Relaxed surfaces of ZrTi3N (Pm-3m)

Miller indices refer to the conventional cell with roughly a = 4.2 Å. A slab's termination, or an adsorbate's site, needn't be the most stable one. Unless it was free, the lattice is the bulk crystal's, which may come from another functional.

A (100) slab (2 N, 6 Ti and 2 Zr atoms), relaxed in RPBE with the first 5 atoms held:
10
Lattice="4.279 0 0 0 4.279 0 0 0 21.4185" pbc="T T F"
Zr 0 0 6.184
Ti 2.139 2.139 6.406
Ti 2.139 0 8.389
Ti 0 2.139 8.389
N 2.139 2.139 8.389
Zr 0 0 10.529
Ti 2.139 2.139 10.529
Ti 2.139 0 12.563
Ti 0 2.139 12.563
N 2.139 2.139 12.82

A (100) slab (2 N, 6 Ti and 2 Zr atoms), relaxed in RPBE with the first 5 atoms held:
10
Lattice="4.279 0 0 0 4.279 0 0 0 21.4185" pbc="T T F"
N 2.139 2.139 6.099
Ti 2.139 0 6.356
Ti 0 2.139 6.356
Zr 0 0 8.389
Ti 2.139 2.139 8.389
N 2.139 2.139 10.455
Ti 2.139 0 10.645
Ti 0 2.139 10.645
Ti 2.139 2.139 12.509
Zr 0 0 12.784

A (100) slab with N added as an adsorbate (5 N, 12 Ti and 4 Zr atoms), relaxed in RPBE with the first 10 atoms held:
21
Lattice="4.279 4.279 0 -4.279 4.279 0 0 0 21.4185" pbc="T T F"
Zr 0 0 6.184
Zr 0 4.279 6.184
Ti -2.139 2.139 6.406
Ti 2.139 2.139 6.406
N -2.139 2.139 8.389
Ti 0 2.139 8.389
N 2.139 2.139 8.389
Ti -2.139 4.279 8.389
Ti 2.139 4.279 8.389
Ti 0 6.418 8.389
Zr 0 0 10.533
Ti -2.14 2.139 10.494
Ti 2.139 2.139 10.494
Zr 0 4.279 10.549
Ti 0 2.043 12.686
Ti -2.236 4.279 12.686
Ti 2.236 4.279 12.686
Ti 0 6.515 12.686
N -2.14 2.139 12.797
N 2.139 2.139 12.797
N 0 0 12.898

A (100) slab with N added as an adsorbate (5 N, 12 Ti and 4 Zr atoms), relaxed in RPBE with the first 10 atoms held:
21
Lattice="4.279 4.279 0 -4.279 4.279 0 0 0 21.4185" pbc="T T F"
N -2.139 2.139 6.099
N 2.139 2.139 6.099
Ti 0 2.139 6.356
Ti -2.139 4.279 6.356
Ti 2.139 4.279 6.356
Ti 0 6.418 6.356
Zr 0 0 8.389
Ti -2.139 2.139 8.389
Ti 2.139 2.139 8.389
Zr 0 4.279 8.389
N 2.139 2.146 10.469
N 2.139 6.412 10.469
Ti 0 2.139 10.613
Ti -2.139 4.279 10.607
Ti 2.139 4.279 10.639
Ti 0 6.418 10.613
Ti 2.139 2.22 12.53
Ti 2.139 6.338 12.53
Zr -4.249 4.279 12.789
Zr -0.03 4.279 12.789
N 2.139 4.279 12.929

A (100) slab with H added as an adsorbate (1 H, 4 N, 12 Ti and 4 Zr atoms), relaxed in RPBE with the first 10 atoms held:
21
Lattice="4.279 4.279 0 -4.279 4.279 0 0 0 21.4185" pbc="T T F"
N -2.139 2.139 6.099
N 2.139 2.139 6.099
Ti 0 2.139 6.356
Ti -2.139 4.279 6.356
Ti 2.139 4.279 6.356
Ti 0 6.418 6.356
Zr 0 0 8.389
Ti -2.139 2.139 8.389
Ti 2.139 2.139 8.389
Zr 0 4.279 8.389
N -2.114 6.418 10.471
N 2.128 6.418 10.462
Ti 0.002 2.139 10.633
Ti 0.002 6.418 10.636
Ti -2.138 4.286 10.66
Ti 2.141 4.272 10.66
Ti -2.088 6.418 12.532
Ti 2.035 6.418 12.507
Zr 0.028 0.197 12.855
Zr 0.028 4.082 12.855
H 0.708 2.139 13.847

A (100) slab with H added as an adsorbate (1 H, 4 N, 12 Ti and 4 Zr atoms), relaxed in RPBE with the first 10 atoms held:
21
Lattice="4.279 4.279 0 -4.279 4.279 0 0 0 21.4185" pbc="T T F"
Zr 0 0 6.184
Zr 0 4.279 6.184
Ti -2.139 2.139 6.406
Ti 2.139 2.139 6.406
N -2.139 2.139 8.389
Ti 0 2.139 8.389
N 2.139 2.139 8.389
Ti -2.139 4.279 8.389
Ti 2.139 4.279 8.389
Ti 0 6.418 8.389
Zr 0 0 10.542
Ti -2.139 2.139 10.522
Ti 2.139 2.139 10.522
Zr 0 4.279 10.522
Ti 0 2.167 12.579
Ti -2.112 4.279 12.579
Ti 2.112 4.279 12.579
Ti 0 6.391 12.579
H 0 0 12.703
N -2.139 2.139 12.841
N 2.139 2.139 12.841

A (100) slab with H added as an adsorbate (1 H, 4 N, 12 Ti and 4 Zr atoms), relaxed in RPBE with the first 10 atoms held:
21
Lattice="4.279 4.279 0 -4.279 4.279 0 0 0 21.4185" pbc="T T F"
N -2.139 2.139 6.099
N 2.139 2.139 6.099
Ti 0 2.139 6.356
Ti -2.139 4.279 6.356
Ti 2.139 4.279 6.356
Ti 0 6.418 6.356
Zr 0 0 8.389
Ti -2.139 2.139 8.389
Ti 2.139 2.139 8.389
Zr 0 4.279 8.389
N -2.134 6.42 10.468
N 2.134 6.42 10.468
Ti 0 2.14 10.563
Ti -2.14 4.28 10.651
Ti 2.14 4.28 10.651
Ti 0 6.418 10.655
Ti -2.071 2.14 12.528
Ti 2.071 2.14 12.528
Zr 0 4.294 12.809
Zr 0 8.542 12.81
H 0 2.137 13.541

A (100) slab with H added as an adsorbate (1 H, 4 N, 12 Ti and 4 Zr atoms), relaxed in RPBE with the first 10 atoms held:
21
Lattice="4.279 4.279 0 -4.279 4.279 0 0 0 21.4185" pbc="T T F"
N -2.139 2.139 6.099
N 2.139 2.139 6.099
Ti 0 2.139 6.356
Ti -2.139 4.279 6.356
Ti 2.139 4.279 6.356
Ti 0 6.418 6.356
Zr 0 0 8.389
Ti -2.139 2.139 8.389
Ti 2.139 2.139 8.389
Zr 0 4.279 8.389
N 2.139 2.139 10.446
N -2.139 2.139 10.46
Ti 0.008 2.139 10.659
Ti -2.139 4.287 10.659
Ti 2.139 4.271 10.659
Ti -0.008 6.418 10.659
Ti -2.139 2.139 12.502
Ti 2.139 2.139 12.538
Zr 0 0 12.837
Zr 0 4.279 12.837
H 2.139 2.139 14.41

A (100) slab with OH added as an adsorbate (1 H, 4 N, 1 O, 12 Ti and 4 Zr atoms), relaxed in RPBE with the first 10 atoms held:
22
Lattice="4.279 4.279 0 -4.279 4.279 0 0 0 21.4185" pbc="T T F"
N -2.139 2.139 6.099
N 2.139 2.139 6.099
Ti 0 2.139 6.356
Ti -2.139 4.279 6.356
Ti 2.139 4.279 6.356
Ti 0 6.418 6.356
Zr 0 0 8.389
Ti -2.139 2.139 8.389
Ti 2.139 2.139 8.389
Zr 0 4.279 8.389
N 2.139 2.141 10.456
N 2.139 6.387 10.473
Ti 2.14 4.277 10.63
Ti -0.006 2.14 10.666
Ti -2.139 4.267 10.655
Ti 0.006 6.419 10.666
Ti 2.139 2.288 12.495
Ti 2.14 6.321 12.533
Zr -4.061 4.255 12.872
Zr -0.218 4.255 12.873
O -2.137 3.409 14.134
H -2.138 3.027 15.028

A (100) slab with OH added as an adsorbate (1 H, 4 N, 1 O, 12 Ti and 4 Zr atoms), relaxed in RPBE with the first 10 atoms held:
22
Lattice="4.279 4.279 0 -4.279 4.279 0 0 0 21.4185" pbc="T T F"
N -2.139 2.139 6.099
N 2.139 2.139 6.099
Ti 0 2.139 6.356
Ti -2.139 4.279 6.356
Ti 2.139 4.279 6.356
Ti 0 6.418 6.356
Zr 0 0 8.389
Ti -2.139 2.139 8.389
Ti 2.139 2.139 8.389
Zr 0 4.279 8.389
N 2.126 2.126 10.475
N 2.137 6.416 10.451
Ti 0.008 2.137 10.629
Ti -2.142 4.287 10.629
Ti 2.15 4.266 10.67
Ti -0.013 6.429 10.67
Ti -2.073 2.206 12.492
Ti 2.122 2.122 12.566
Zr 0.017 4.296 12.739
Zr 4.205 4.205 12.904
O 2.951 2.951 14.256
H 2.781 2.781 15.192

A (100) slab with OH added as an adsorbate (1 H, 4 N, 1 O, 12 Ti and 4 Zr atoms), relaxed in RPBE with the first 10 atoms held:
22
Lattice="4.279 4.279 0 -4.279 4.279 0 0 0 21.4185" pbc="T T F"
N -2.139 2.139 6.099
N 2.139 2.139 6.099
Ti 0 2.139 6.356
Ti -2.139 4.279 6.356
Ti 2.139 4.279 6.356
Ti 0 6.418 6.356
Zr 0 0 8.389
Ti -2.139 2.139 8.389
Ti 2.139 2.139 8.389
Zr 0 4.279 8.389
Ti 0 2.14 10.542
N -2.135 6.419 10.472
N 2.134 6.419 10.472
Ti 0 6.418 10.647
Ti -2.14 4.279 10.662
Ti 2.14 4.279 10.661
Ti -2.058 2.14 12.531
Ti 2.059 2.14 12.531
Zr 0 4.337 12.805
Zr 0 8.5 12.805
O -0.001 2.14 13.851
H -0.003 2.14 14.827

A (100) slab with OH added as an adsorbate (1 H, 4 N, 1 O, 12 Ti and 4 Zr atoms), relaxed in RPBE with the first 10 atoms held:
22
Lattice="4.279 4.279 0 -4.279 4.279 0 0 0 21.4185" pbc="T T F"
N -2.139 2.139 6.099
N 2.139 2.139 6.099
Ti 0 2.139 6.356
Ti -2.139 4.279 6.356
Ti 2.139 4.279 6.356
Ti 0 6.418 6.356
Zr 0 0 8.389
Ti -2.139 2.139 8.389
Ti 2.139 2.139 8.389
Zr 0 4.279 8.389
N -2.139 2.139 10.449
N 2.139 2.139 10.463
Ti 0.016 2.139 10.658
Ti -2.139 4.295 10.658
Ti 2.139 4.263 10.658
Ti -0.016 6.418 10.658
Ti -2.139 2.139 12.489
Ti 2.139 2.139 12.574
Zr 0 0 12.796
Zr 0 4.279 12.796
O 2.139 2.139 14.469
H 2.139 2.139 15.432
